Relaxed structures from a DFT study of these cases:
- the reaction O-[C3H9Si]* + Hf(NEtMe)4 → O-Hf(NEtMe)3* + [C3H9Si]NEtMe (Hf(NEtMe)4 = tetrakis(ethylmethylamido)hafnium) at a full inhibitor layer of (dimethylamino)trimethylsilane (bound by SiMe3(NMe2) + H* → SiC3H9* + C2H7N; 2.8 per nm²), less one molecule per cell, on amorphous SiO2 with 4.1 OH per nm²
- tetrakis(ethylmethylamido)hafnium adsorbed on a full inhibitor layer of (dimethylamino)trimethylsilane (bound by SiMe3(NMe2) + H* → SiC3H9* + C2H7N; 2.8 per nm²) on amorphous SiO2 with 4.1 OH per nm²
- tetrakis(ethylmethylamido)hafnium adsorbed on a full inhibitor layer of (dimethylamino)trimethylsilane (bound by SiMe3(NMe2) + H* → SiC3H9* + C2H7N; 2.8 per nm²), less one molecule per cell, on amorphous SiO2 with 4.1 OH per nm²
- the reaction O-[C3H9Si]* + Hf(NEtMe)4 → O-Hf(NEtMe)3* + [C3H9Si]NEtMe (Hf(NEtMe)4 = tetrakis(ethylmethylamido)hafnium) at a full inhibitor layer of (dimethylamino)trimethylsilane (bound by SiMe3(NMe2) + H* → SiC3H9* + C2H7N; 2.8 per nm²) on amorphous SiO2 with 4.1 OH per nm²
- the reaction O-H* + Hf(NEtMe)4 → O-Hf(NEtMe)3* + HNEtMe (Hf(NEtMe)4 = tetrakis(ethylmethylamido)hafnium) at a full inhibitor layer of (dimethylamino)trimethylsilane (bound by SiMe3(NMe2) + H* → SiC3H9* + C2H7N; 2.8 per nm²), less one molecule per cell, on amorphous SiO2 with 4.1 OH per nm²
- the reaction O-H* + Hf(NEtMe)4 → O-Hf(NEtMe)3* + HNEtMe (Hf(NEtMe)4 = tetrakis(ethylmethylamido)hafnium) at a full inhibitor layer of (dimethylamino)trimethylsilane (bound by SiMe3(NMe2) + H* → SiC3H9* + C2H7N; 2.8 per nm²) on amorphous SiO2 with 4.1 OH per nm²

They can include metastable forms and reference structures, such as a clean host or a free molecule. Learned potentials proposed many of the starting structures, and made any amorphous part.

A slab (C24H76HfN4O60Si33), relaxed in r2SCAN+rVV10 with the first 34 atoms held:
198
Lattice="12.0481 0 0 -0.1842 12.0409 0 0 0 32.5" pbc="T T F"
H 6.495 8.504 6
H 1.397 2.37 6.221
H 5.891 4.253 6.189
H 11.44 11.547 6.236
O 0.269 11.591 6.618
O 0.771 2.226 6.933
O 8.161 3.645 7.092
H 10.633 4.226 7.212
Si 6.606 3.958 7.436
Si 6.571 8.685 7.449
Si 0.771 0.764 7.654
O 7.192 10.182 7.744
H 2.94 4.14 7.884
Si 9.444 3.98 8.027
O 5.941 2.668 8.148
O 7.549 7.546 8.092
O 5.076 8.57 8.086
O 2.237 0.405 8.21
O 6.488 5.182 8.481
O 9.145 0.083 8.704
O 11.695 0.874 8.784
O 9.067 5.368 8.81
O 3.884 10.753 8.875
O 9.703 2.679 8.951
Si 7.654 6.183 8.968
Si 7.948 10.878 9.001
Si 3.326 0.06 9.347
Si 10.2 1.178 9.301
Si 4.285 9.267 9.312
O 8.806 9.659 9.647
O 2.968 8.441 9.835
O 6.863 11.426 10.101
O 5.329 9.28 10.562
O 2.308 11.819 10.685
Si 3.005 4.301 9.328
O 2.992 5.895 9.472
O 4.466 1.167 9.663
Si 5.352 2.522 9.654
O 4.375 3.753 9.985
O 1.802 3.581 10.142
O 7.293 6.458 10.512
Si 2.836 7.024 10.586
O 6.542 2.647 10.749
O 10.335 1.103 10.909
Si 9.217 9.497 11.216
O 1.395 6.778 11.302
O 10.688 10.044 11.536
O 11.75 3.264 11.552
O 4.133 7.032 11.581
O 9.042 3.196 11.736
Si 1.317 3.307 11.666
O 9.021 7.976 11.695
Si 7.114 11.487 11.719
Si 10.45 2.381 11.914
Si 7.686 7.09 11.932
Si 4.979 8.394 11.909
Si 7.599 2.476 11.956
Si 2.009 0.288 12.137
O 7.897 0.892 12.065
O 8.203 10.38 12.096
O 1.996 1.923 12.216
O 0.315 11.86 12.386
O 6.422 7.971 12.516
O 1.733 4.563 12.635
Si 1.175 6.095 12.773
O 5.917 11.228 12.784
O 4.016 9.25 12.869
Si 11.388 10.671 12.856
O 8.006 5.975 13.037
O 2.748 11.595 13.257
O 10.681 1.903 13.428
O 7.053 2.896 13.423
O 11.743 6.034 13.441
O 0.221 9.431 13.42
O 1.932 7.192 13.714
O 10.337 11.363 13.904
Si 3.378 10.264 13.953
Si 1.142 8.479 14.362
Si 5.931 11.348 14.428
Si 10.193 0.818 14.52
H 4.262 3.501 14.614
Si 8.333 6.22 14.617
O 9.717 7.066 14.736
O 6.056 0.876 14.795
O 8.634 1.179 14.82
Si 7.228 1.981 14.766
H 1.632 2.239 14.842
H 5.113 5.045 14.763
H 6.691 7.721 14.752
Si 11.232 6.542 14.927
O 2.335 9.432 14.871
O 4.539 10.726 14.961
O 7.143 10.591 15.153
C 4.552 4.287 15.317
O 7.107 7.044 15.296
H 1.072 11.411 15.276
O 8.626 4.862 15.398
O 0.107 7.814 15.411
H 0.676 3.433 15.724
H 7.944 4.223 15.675
H 3.635 4.755 15.682
C 1.298 2.542 15.838
O 10.951 1.009 15.916
O 6.97 2.943 16.041
O 11.361 5.392 16.032
H 9.543 8.964 16.183
H 2.19 2.818 16.404
H 10.071 10.638 16.363
C 1.068 11.589 16.35
H 3.785 7.238 16.521
Si 0.384 1.146 16.656
Si 5.567 3.606 16.718
H 2.11 11.596 16.68
C 9.401 9.877 16.761
Si 7.64 10.445 16.752
H 0.57 10.74 16.825
H 4.388 1.435 17.04
H 10.11 2.883 17.231
H 6.54 8.254 17.182
H 8.454 0.756 17.366
H 6.679 5.727 17.364
H 1.586 8.049 17.392
H 6.716 0.491 17.544
Si 10.925 5.215 17.635
C 3.548 7.198 17.587
H 2.864 9.233 17.586
C 6.506 9.252 17.618
H 5.472 9.607 17.583
C 7.697 0.029 17.662
C 4.66 2.287 17.668
H 8.818 3.963 17.723
H 9.051 6.865 17.686
H 3.18 6.196 17.819
H 9.701 9.681 17.794
C 9.862 3.71 17.896
C 6.175 4.912 17.886
C 2.519 8.247 17.943
H 3.743 2.705 18.093
H 1.161 4.385 18.121
H 4.472 7.355 18.145
H 10.599 7.627 18.067
C 10 6.726 18.209
H 5.342 5.345 18.443
C 0.177 1.355 18.495
H 5.262 1.925 18.504
H 6.868 4.48 18.612
C 0.472 5.094 18.587
H 0.972 6.066 18.64
H 6.798 9.171 18.67
H 7.648 11.867 18.73
H 11.956 2.359 18.812
H 11.471 0.661 18.876
H 9.954 3.358 18.927
H 1.129 1.098 18.971
H 0.214 8.941 19.192
H 1.4 10.26 19.19
H 9.778 6.637 19.278
N 2.234 8.309 19.362
H 5.037 11.714 19.399
H 0.299 4.764 19.614
C 1.174 9.273 19.618
H 3.344 11.254 19.628
H 2.985 4.759 19.7
H 4.926 9.389 20.076
C 4.292 11.42 20.142
H 6.684 6.475 20.436
H 5.328 4.556 20.553
C 3.192 4.494 20.739
H 1.012 9.419 20.694
H 4.353 0.213 20.835
H 3.159 3.405 20.822
H 0.061 7.197 20.935
C 4.746 10.149 20.854
N 4.653 6.476 21.044
C 4.546 5.03 21.164
C 6.038 6.875 21.232
Hf 3.09 7.822 21.152
H 6.145 7.961 21.234
H 5.731 10.327 21.322
H 2.387 4.905 21.354
N 3.817 9.598 21.826
C 0.217 6.934 21.982
H -0.062 5.874 22.101
H 4.762 4.715 22.201
H 6.438 6.506 22.19
N 1.59 7.165 22.381
H 11.56 7.521 22.591
H 3.075 11.4 22.673
C 3.56 10.456 22.956
H 4.488 10.716 23.49
H 3.877 6.173 23.646
H 2.895 9.957 23.662
C 1.793 6.768 23.763
H 1.442 5.732 23.908
H 3.643 7.872 24.078
C 3.244 6.862 24.209
H 1.165 7.39 24.423
H 3.333 6.612 25.267

A slab (C24H76HfN4O60Si33), relaxed in r2SCAN+rVV10 with the first 34 atoms held:
198
Lattice="12.0481 0 0 -0.1842 12.0409 0 0 0 32.5" pbc="T T F"
H 6.495 8.504 6
H 1.397 2.37 6.221
H 5.891 4.253 6.189
H 11.44 11.547 6.236
O 0.269 11.591 6.618
O 0.771 2.226 6.933
O 8.161 3.645 7.092
H 10.633 4.226 7.212
Si 6.606 3.958 7.436
Si 6.571 8.685 7.449
Si 0.771 0.764 7.654
O 7.192 10.182 7.744
H 2.94 4.14 7.884
Si 9.444 3.98 8.027
O 5.941 2.668 8.148
O 7.549 7.546 8.092
O 5.076 8.57 8.086
O 2.237 0.405 8.21
O 6.488 5.182 8.481
O 9.145 0.083 8.704
O 11.695 0.874 8.784
O 9.067 5.368 8.81
O 3.884 10.753 8.875
O 9.703 2.679 8.951
Si 7.654 6.183 8.968
Si 7.948 10.878 9.001
Si 3.326 0.06 9.347
Si 10.2 1.178 9.301
Si 4.285 9.267 9.312
O 8.806 9.659 9.647
O 2.968 8.441 9.835
O 6.863 11.426 10.101
O 5.329 9.28 10.562
O 2.308 11.819 10.685
Si 3.008 4.298 9.328
O 3.023 5.894 9.456
O 4.471 1.162 9.662
Si 5.357 2.517 9.658
O 4.373 3.742 9.99
O 1.794 3.6 10.147
O 7.295 6.456 10.514
Si 2.852 7.019 10.572
O 6.543 2.642 10.762
O 10.334 1.101 10.909
Si 9.207 9.491 11.216
O 1.408 6.768 11.271
O 10.678 10.042 11.521
O 11.746 3.257 11.574
O 4.139 7.031 11.577
Si 1.314 3.312 11.671
O 9.017 7.97 11.701
Si 7.105 11.482 11.718
O 9.043 3.182 11.762
Si 10.451 2.365 11.933
Si 7.683 7.081 11.939
Si 4.979 8.395 11.912
Si 7.597 2.466 11.974
Si 1.996 0.292 12.128
O 7.895 0.882 12.075
O 8.189 10.37 12.098
O 1.991 1.925 12.21
O 0.302 11.857 12.371
O 6.419 7.962 12.521
O 1.737 4.568 12.638
Si 1.187 6.105 12.744
Si 11.384 10.66 12.839
O 5.892 11.233 12.766
O 4.006 9.248 12.873
O 8.008 5.96 13.039
O 2.732 11.599 13.245
O 10.683 1.869 13.444
O 7.053 2.876 13.446
O 11.738 6.071 13.368
O 0.216 9.415 13.392
O 1.941 7.203 13.689
Si 3.356 10.271 13.945
O 10.335 11.329 13.902
Si 1.14 8.479 14.345
Si 5.908 11.329 14.411
Si 10.191 0.778 14.533
Si 8.345 6.175 14.622
H 4.148 3.201 14.745
H 4.92 4.792 14.744
O 9.735 7.009 14.747
O 6.066 0.849 14.808
O 8.637 1.149 14.836
Si 7.235 1.957 14.788
H 6.697 7.674 14.768
H 1.88 1.172 14.945
Si 11.262 6.517 14.88
O 2.3 9.465 14.871
O 4.505 10.746 14.955
O 7.094 10.505 15.105
O 7.13 7.005 15.309
C 4.437 4.043 15.378
O 8.64 4.813 15.4
O 0.116 7.795 15.391
H 1.263 2.664 15.651
H 7.956 4.194 15.711
H 3.518 4.486 15.773
O 10.94 0.928 15.939
C 1.613 1.655 15.887
O 11.483 5.322 15.922
H 0.141 10.418 15.946
O 6.978 2.907 16.076
H 9.366 8.747 16.214
H 9.886 10.423 16.305
H 2.529 1.739 16.473
Si 7.484 10.268 16.725
Si 0.299 0.696 16.787
Si 5.561 3.522 16.765
C 9.232 9.68 16.76
C 0.459 10.915 16.86
H 5.339 9.019 16.95
H 1.519 10.707 17.01
H 6.591 5.729 17.232
H 4.559 1.305 17.304
H 8.319 0.554 17.37
H 10.205 2.993 17.369
H 6.573 0.314 17.529
H 6.695 8.047 17.513
C 6.287 9.057 17.494
Si 11.374 5.187 17.577
H 1.478 3.939 17.668
H -0.096 10.454 17.68
C 7.361 11.879 17.653
C 4.792 2.221 17.85
C 6.075 4.964 17.813
H 9.566 9.53 17.789
H 9.125 4.293 17.859
H 1.707 5.67 17.924
C 10.123 3.878 18.003
H 9.779 7.036 17.97
H 11.436 7.641 18.046
H 3.973 10.758 18.037
C 1.061 4.819 18.161
H 5.184 5.431 18.242
H 3.861 2.605 18.279
C 10.791 6.8 18.31
H 2.575 8.817 18.379
C 0.087 1.256 18.55
H 6.056 9.362 18.519
H 6.717 4.651 18.64
H 5.455 1.966 18.68
H 0.119 2.333 18.696
H 7.476 11.655 18.717
H 11.19 0.885 18.955
H 10.212 3.564 19.046
H 0.893 0.812 19.142
C 3.823 11.018 19.096
H 2.979 11.726 19.139
H 1.11 4.659 19.241
H 10.756 6.724 19.401
C 2.428 9.112 19.433
H 1.549 9.78 19.428
H 4.72 11.55 19.424
H 8.33 9.382 19.818
H 1.189 7.413 19.894
N 3.582 9.845 19.914
H 2.907 7.142 20.208
H 5.883 7.538 20.171
C 2.104 7.88 20.26
H 8.974 10.916 20.42
H 5.04 6.04 20.571
C 8.741 9.885 20.696
H 7.272 0.285 20.753
C 5.64 6.858 21
H 9.68 9.394 20.964
H 6.592 6.427 21.339
H 1.95 8.136 21.314
H 5.703 0.287 21.554
Hf 4.643 9.526 21.634
N 6.467 10.453 21.584
C 6.527 11.902 21.597
H 1.824 10.681 21.825
C 7.747 9.82 21.853
N 4.919 7.558 22.046
H 7.567 8.769 22.103
H 7.18 0.236 22.521
H 3.67 5.957 22.57
H 8.204 10.276 22.748
C 2.107 10.799 22.872
C 4.346 6.687 23.05
N 3.46 10.326 23.099
H 2.003 11.865 23.13
H 5.963 5.244 23.267
H 1.376 10.25 23.486
H 3.723 7.297 23.712
C 5.376 5.928 23.882
H 5.984 10.677 24.242
H 6.066 6.622 24.367
H 5.421 9.023 24.504
C 3.836 10.507 24.489
H 4.883 5.336 24.655
C 5.26 10.068 24.787
H 3.715 11.564 24.778
H 3.14 9.942 25.133
H 5.472 10.158 25.853

A slab (C24H76HfN4O60Si33), relaxed in r2SCAN+rVV10 with the first 34 atoms held:
198
Lattice="12.0481 0 0 -0.1842 12.0409 0 0 0 32.5" pbc="T T F"
H 6.495 8.504 6
H 1.397 2.37 6.221
H 5.891 4.253 6.189
H 11.44 11.547 6.236
O 0.269 11.591 6.618
O 0.771 2.226 6.933
O 8.161 3.645 7.092
H 10.633 4.226 7.212
Si 6.606 3.958 7.436
Si 6.571 8.685 7.449
Si 0.771 0.764 7.654
O 7.192 10.182 7.744
H 2.94 4.14 7.884
Si 9.444 3.98 8.027
O 5.941 2.668 8.148
O 7.549 7.546 8.092
O 5.076 8.57 8.086
O 2.237 0.405 8.21
O 6.488 5.182 8.481
O 9.145 0.083 8.704
O 11.695 0.874 8.784
O 9.067 5.368 8.81
O 3.884 10.753 8.875
O 9.703 2.679 8.951
Si 7.654 6.183 8.968
Si 7.948 10.878 9.001
Si 3.326 0.06 9.347
Si 10.2 1.178 9.301
Si 4.285 9.267 9.312
O 8.806 9.659 9.647
O 2.968 8.441 9.835
O 6.863 11.426 10.101
O 5.329 9.28 10.562
O 2.308 11.819 10.685
Si 3.002 4.302 9.329
O 2.98 5.896 9.474
O 4.465 1.169 9.663
Si 5.351 2.524 9.654
O 4.375 3.756 9.984
O 1.8 3.578 10.141
O 7.302 6.458 10.515
Si 2.834 7.025 10.59
O 6.542 2.65 10.749
O 10.336 1.103 10.909
Si 9.221 9.5 11.215
O 1.396 6.782 11.314
O 10.69 10.055 11.53
O 11.75 3.266 11.556
O 4.137 7.029 11.577
O 9.042 3.196 11.74
Si 1.318 3.308 11.667
O 9.029 7.978 11.697
Si 7.113 11.486 11.719
Si 10.45 2.381 11.915
Si 7.694 7.09 11.936
Si 4.984 8.39 11.907
Si 7.598 2.478 11.957
Si 2.016 0.29 12.138
O 7.892 0.894 12.064
O 8.206 10.383 12.096
O 1.998 1.925 12.218
O 0.323 11.86 12.395
O 6.426 7.966 12.516
O 1.739 4.564 12.634
Si 1.18 6.094 12.785
O 5.92 11.222 12.786
O 4.018 9.244 12.867
Si 11.39 10.671 12.856
O 8.018 5.977 13.042
O 2.769 11.597 13.244
O 10.684 1.898 13.427
O 7.046 2.897 13.422
O 0.22 9.424 13.409
O 11.755 6.021 13.471
O 1.936 7.194 13.721
Si 3.386 10.264 13.948
O 10.339 11.36 13.907
Si 1.144 8.485 14.359
Si 5.936 11.343 14.43
Si 10.188 0.816 14.518
H 4.237 3.528 14.641
Si 8.345 6.197 14.626
O 6.051 0.873 14.789
O 8.629 1.177 14.809
Si 7.222 1.979 14.763
H 1.524 2.346 14.802
H 5.111 5.057 14.818
O 9.725 7.049 14.756
H 6.695 7.687 14.794
O 2.335 9.441 14.861
Si 11.245 6.544 14.953
O 4.544 10.719 14.961
H 1.14 11.557 15.147
O 7.15 10.593 15.159
O 7.116 7 15.323
C 4.545 4.293 15.359
O 8.648 4.827 15.385
O 0.109 7.831 15.416
H 7.962 4.204 15.687
H 3.638 4.765 15.745
C 1.256 2.603 15.832
H 0.642 3.505 15.797
O 10.936 1.015 15.919
O 6.968 2.932 16.045
O 11.392 5.417 16.081
H 9.536 8.955 16.188
C 1.097 11.648 16.232
H 2.185 2.84 16.354
H 10.07 10.625 16.4
Si 0.384 1.169 16.627
H 0.59 10.762 16.62
H 2.128 11.634 16.596
Si 5.562 3.571 16.738
H 3.922 7.092 16.785
C 9.392 9.86 16.778
Si 7.636 10.446 16.763
H 4.353 1.406 16.989
H 6.51 8.266 17.202
H 10.095 2.932 17.25
H 1.666 8.047 17.318
H 8.462 0.759 17.358
H 6.701 5.659 17.448
H 2.941 9.248 17.429
H 5.444 9.637 17.545
H 6.726 0.488 17.572
C 4.642 2.23 17.647
C 6.473 9.273 17.619
C 7.712 0.032 17.67
Si 10.982 5.233 17.689
H 9.168 6.943 17.734
H 8.84 4.047 17.765
C 3.598 7.237 17.819
H 9.678 9.644 17.811
C 9.875 3.755 17.932
C 6.156 4.851 17.94
C 2.554 8.331 17.904
H 3.733 2.652 18.087
H 1.199 4.321 18.206
H 3.205 6.29 18.197
H 10.729 7.642 18.187
C 10.095 6.758 18.283
H 4.478 7.495 18.412
C 0.197 1.313 18.473
H 5.239 1.828 18.469
H 5.301 5.294 18.452
C 0.533 5.072 18.638
H 1.06 6.03 18.65
H 6.8 4.402 18.701
H 6.726 9.209 18.682
H 7.683 11.87 18.735
H 11.573 0.534 18.845
H 11.874 2.276 18.815
H 0.249 9.435 18.84
H 1.177 1.15 18.935
H 1.571 10.622 18.898
H 9.953 3.38 18.956
H 9.835 6.645 19.34
N 2.168 8.615 19.266
C 1.194 9.691 19.346
H 0.342 4.792 19.678
H 3.874 10.739 19.862
H 3.243 4.466 19.999
H 0.939 9.92 20.394
H 3.725 1.058 20.468
H 5.913 6.248 20.453
H 4.886 4.139 20.575
H 11.707 7.692 20.809
C 3.846 4.259 20.887
C 4.059 11.04 20.9
H 5.717 7.915 21
H 5.139 11.257 20.97
H 2.387 0.094 21.12
C 3.462 0.28 21.189
C 5.49 6.874 21.25
Hf 2.737 8.237 21.169
H 3.514 3.311 21.314
N 4.057 6.703 21.409
N 3.729 9.923 21.77
C 3.685 5.387 21.903
C 11.781 7.631 21.898
H 3.674 0.668 22.187
H 2.637 5.424 22.22
H 6.028 6.631 22.181
H 11.369 6.656 22.203
N 1.112 7.768 22.311
H 11.122 8.406 22.315
H 4.28 5.147 22.802
C 4.2 10.098 23.129
H 5.282 10.309 23.154
C 1.319 7.585 23.738
H 4.038 9.185 23.71
H 3.695 10.914 23.666
H 2.398 7.47 23.92
H 0.863 6.633 24.06
H 1.26 9.666 24.321
H 11.759 8.835 24.505
C 0.791 8.723 24.609
H 1.005 8.536 25.664

A slab (C12H44O60Si33), relaxed in r2SCAN+rVV10 with the first 34 atoms held:
149
Lattice="12.0481 0 0 -0.1842 12.0409 0 0 0 27.5" pbc="T T F"
H 6.495 8.504 6
H 1.397 2.37 6.221
H 5.891 4.253 6.189
H 11.44 11.547 6.235
O 0.269 11.591 6.618
O 0.771 2.226 6.933
O 8.161 3.645 7.092
H 10.633 4.226 7.212
Si 6.606 3.958 7.436
Si 6.571 8.685 7.449
Si 0.771 0.764 7.654
O 7.192 10.182 7.743
H 2.94 4.14 7.884
Si 9.444 3.98 8.027
O 5.941 2.668 8.148
O 7.549 7.546 8.092
O 5.076 8.57 8.086
O 2.237 0.405 8.21
O 6.488 5.182 8.481
O 9.145 0.083 8.704
O 11.695 0.874 8.784
O 9.067 5.368 8.81
O 3.884 10.753 8.875
O 9.703 2.679 8.951
Si 7.654 6.183 8.968
Si 7.948 10.878 9
Si 3.326 0.06 9.347
Si 10.2 1.178 9.301
Si 4.285 9.267 9.312
O 8.806 9.659 9.647
O 2.968 8.441 9.835
O 6.863 11.426 10.101
O 5.329 9.28 10.562
O 2.308 11.819 10.685
Si 3.005 4.301 9.327
O 3.006 5.896 9.462
O 4.468 1.165 9.662
Si 5.351 2.521 9.654
O 4.371 3.748 9.987
O 1.796 3.591 10.141
O 7.299 6.454 10.516
Si 2.841 7.021 10.579
O 6.542 2.649 10.749
O 10.332 1.102 10.909
Si 9.212 9.498 11.218
O 1.396 6.77 11.282
O 10.682 10.044 11.54
O 11.746 3.26 11.559
O 4.133 7.031 11.579
O 9.041 3.196 11.739
Si 1.314 3.309 11.665
O 9.019 7.976 11.699
Si 7.11 11.49 11.718
Si 10.446 2.377 11.919
Si 7.688 7.084 11.938
Si 4.98 8.392 11.909
Si 7.597 2.48 11.958
Si 2 0.287 12.133
O 7.893 0.896 12.067
O 8.196 10.381 12.097
O 1.994 1.923 12.208
O 0.302 11.865 12.379
O 6.42 7.961 12.519
O 1.731 4.565 12.634
Si 1.175 6.099 12.756
O 5.905 11.238 12.773
O 4.017 9.253 12.866
Si 11.381 10.673 12.858
O 8.018 5.973 13.046
O 2.73 11.59 13.255
O 10.671 1.895 13.433
O 7.047 2.905 13.422
O 11.739 6.051 13.414
O 0.222 9.439 13.423
O 1.931 7.198 13.694
Si 3.372 10.264 13.949
O 10.328 11.36 13.91
Si 1.146 8.48 14.356
Si 5.915 11.359 14.416
Si 10.172 0.813 14.525
H 4.212 3.51 14.601
Si 8.349 6.194 14.628
H 1.518 2.094 14.738
H 5.101 5.031 14.747
O 6.04 0.887 14.783
O 8.614 1.18 14.817
Si 7.213 1.99 14.766
O 9.732 7.04 14.758
H 6.687 7.673 14.766
Si 11.255 6.535 14.915
O 2.34 9.426 14.872
O 4.524 10.745 14.953
O 7.122 10.591 15.138
C 4.527 4.285 15.303
O 7.123 7.012 15.314
H 0.982 11.283 15.336
O 8.647 4.831 15.402
O 0.122 7.808 15.411
H 0.729 3.358 15.676
H 7.958 4.212 15.703
H 3.624 4.775 15.677
C 1.297 2.429 15.755
O 10.91 0.999 15.933
O 6.95 2.945 16.048
O 11.437 5.365 15.993
H 2.253 2.648 16.232
H 9.436 8.89 16.2
H 9.981 10.553 16.406
C 0.982 11.504 16.401
Si 0.355 1.101 16.651
Si 5.53 3.59 16.706
H 2.023 11.488 16.732
C 9.298 9.795 16.79
Si 7.552 10.404 16.753
H 0.453 10.692 16.906
H 4.348 1.416 16.973
H 6.388 8.236 17.148
H 8.405 0.699 17.357
H 10.104 3.013 17.362
H 6.657 5.687 17.399
H 5.321 9.614 17.453
H 6.664 0.462 17.556
C 4.614 2.253 17.623
Si 11.204 5.244 17.639
C 6.343 9.242 17.563
C 7.455 12.028 17.666
H 9.589 9.579 17.821
H 8.979 4.269 17.86
C 6.075 4.908 17.894
H 9.514 7.041 17.887
H 3.692 2.665 18.042
C 9.988 3.884 18.009
H 1.346 4.094 17.968
H 11.146 7.694 18.065
H 1.476 5.843 18.17
H 5.199 5.389 18.339
C 10.507 6.84 18.297
C 0.848 4.973 18.379
C 0.162 1.366 18.483
H 5.206 1.87 18.456
H 6.558 9.176 18.633
H 6.671 4.486 18.707
H 7.598 11.827 18.732
H 11.953 2.378 18.78
H 11.443 0.692 18.874
H 1.106 1.102 18.968
H 10.069 3.553 19.047
H 10.406 6.779 19.384
H 0.795 4.854 19.464

A slab (C12H44O60Si33), relaxed in r2SCAN+rVV10 with the first 34 atoms held:
149
Lattice="12.0481 0 0 -0.1842 12.0409 0 0 0 27.5" pbc="T T F"
H 6.495 8.504 6
H 1.397 2.37 6.221
H 5.891 4.253 6.189
H 11.44 11.547 6.235
O 0.269 11.591 6.618
O 0.771 2.226 6.933
O 8.161 3.645 7.092
H 10.633 4.226 7.212
Si 6.606 3.958 7.436
Si 6.571 8.685 7.449
Si 0.771 0.764 7.654
O 7.192 10.182 7.743
H 2.94 4.14 7.884
Si 9.444 3.98 8.027
O 5.941 2.668 8.148
O 7.549 7.546 8.092
O 5.076 8.57 8.086
O 2.237 0.405 8.21
O 6.488 5.182 8.481
O 9.145 0.083 8.704
O 11.695 0.874 8.784
O 9.067 5.368 8.81
O 3.884 10.753 8.875
O 9.703 2.679 8.951
Si 7.654 6.183 8.968
Si 7.948 10.878 9
Si 3.326 0.06 9.347
Si 10.2 1.178 9.301
Si 4.285 9.267 9.312
O 8.806 9.659 9.647
O 2.968 8.441 9.835
O 6.863 11.426 10.101
O 5.329 9.28 10.562
O 2.308 11.819 10.685
Si 3.037 4.292 9.321
O 3.082 5.889 9.444
O 4.477 1.155 9.66
Si 5.371 2.503 9.665
O 4.392 3.731 9.999
O 1.811 3.588 10.114
O 7.301 6.422 10.525
Si 2.875 7.012 10.552
O 6.544 2.601 10.791
O 10.34 1.107 10.907
O 1.414 6.748 11.207
Si 9.2 9.473 11.206
O 11.765 3.269 11.546
O 10.658 10.059 11.482
Si 1.336 3.308 11.64
O 4.131 7.044 11.592
O 9.038 7.943 11.649
O 9.048 3.179 11.742
Si 7.107 11.462 11.728
Si 10.468 2.382 11.913
Si 7.7 7.072 11.939
Si 4.981 8.402 11.927
Si 7.622 2.434 11.99
Si 1.957 0.294 12.111
O 7.928 0.849 12.094
O 8.161 10.318 12.102
O 1.995 1.923 12.196
O 0.248 11.896 12.312
O 6.427 7.954 12.503
O 1.808 4.562 12.585
Si 1.208 6.078 12.671
Si 11.351 10.69 12.796
O 5.912 11.227 12.809
O 4.019 9.251 12.916
O 8.075 6.004 13.084
O 2.636 11.563 13.236
O 11.749 5.959 13.255
O 0.191 9.455 13.346
O 10.695 1.911 13.431
O 7.135 2.834 13.485
O 1.885 7.209 13.639
O 10.287 11.352 13.845
Si 3.283 10.263 13.951
Si 1.046 8.463 14.292
Si 10.28 0.8 14.524
H 4.396 3.344 14.508
H 7.813 8.744 14.507
Si 5.869 11.299 14.454
Si 8.434 6.489 14.608
O 8.513 8.097 14.668
O 6.224 0.792 14.894
Si 7.334 1.964 14.859
H 4.921 4.99 14.87
Si 11.464 6.213 14.851
O 2.215 9.438 14.871
O 4.39 10.865 14.943
O 8.763 1.198 14.975
O 9.9 5.992 15.07
O -0.054 7.729 15.236
O 6.881 10.296 15.234
C 4.483 4.089 15.304
H 3.466 4.324 15.627
O 7.372 5.844 15.638
H 7.43 4.882 15.746
H 5.643 7.505 15.737
O 11.242 0.887 15.805
O 0.246 5.21 15.794
O 7.006 2.968 16.088
H 10.426 9.942 16.166
H 4.339 8.587 16.265
H 0.13 10.014 16.369
C 5.332 8.21 16.51
H 4.35 1.199 16.731
Si 5.49 3.412 16.716
H 2.952 6.274 16.798
Si 6.533 9.606 16.757
C 11.223 10.263 16.835
H 8.696 8.357 17.041
H 1.845 0.365 17.077
Si 11.458 0.036 17.218
H 1.898 7.62 17.228
H 1.741 3.265 17.387
Si 0.671 5.468 17.387
H 5.245 7.638 17.438
C 4.606 1.963 17.464
C 2.157 6.589 17.478
C 8.086 9.052 17.611
H 4.779 11.19 17.564
H 6.354 5.516 17.747
H 11.159 9.668 17.75
C 1.118 0.341 17.893
H 3.677 2.328 17.911
H 11.023 7.215 17.858
H 8.703 9.909 17.887
C 5.786 10.902 17.861
H 6.406 11.8 17.893
H 9.127 0.385 17.951
H 0.135 3.19 18.097
C 1.05 3.784 18.054
C 5.819 4.628 18.082
H 10.379 5.606 18.194
H 5.183 1.496 18.263
C 11.269 6.235 18.273
C 10.111 0.575 18.387
H 1.228 1.256 18.469
H 4.867 4.945 18.517
H 2.571 6.594 18.49
H 7.78 8.56 18.54
H 1.204 11.542 18.539
H 10.173 1.645 18.597
H 6.398 4.15 18.876
H 5.737 10.506 18.88
H 1.489 3.814 19.054
H 10.165 0.042 19.34
H 11.491 6.373 19.335
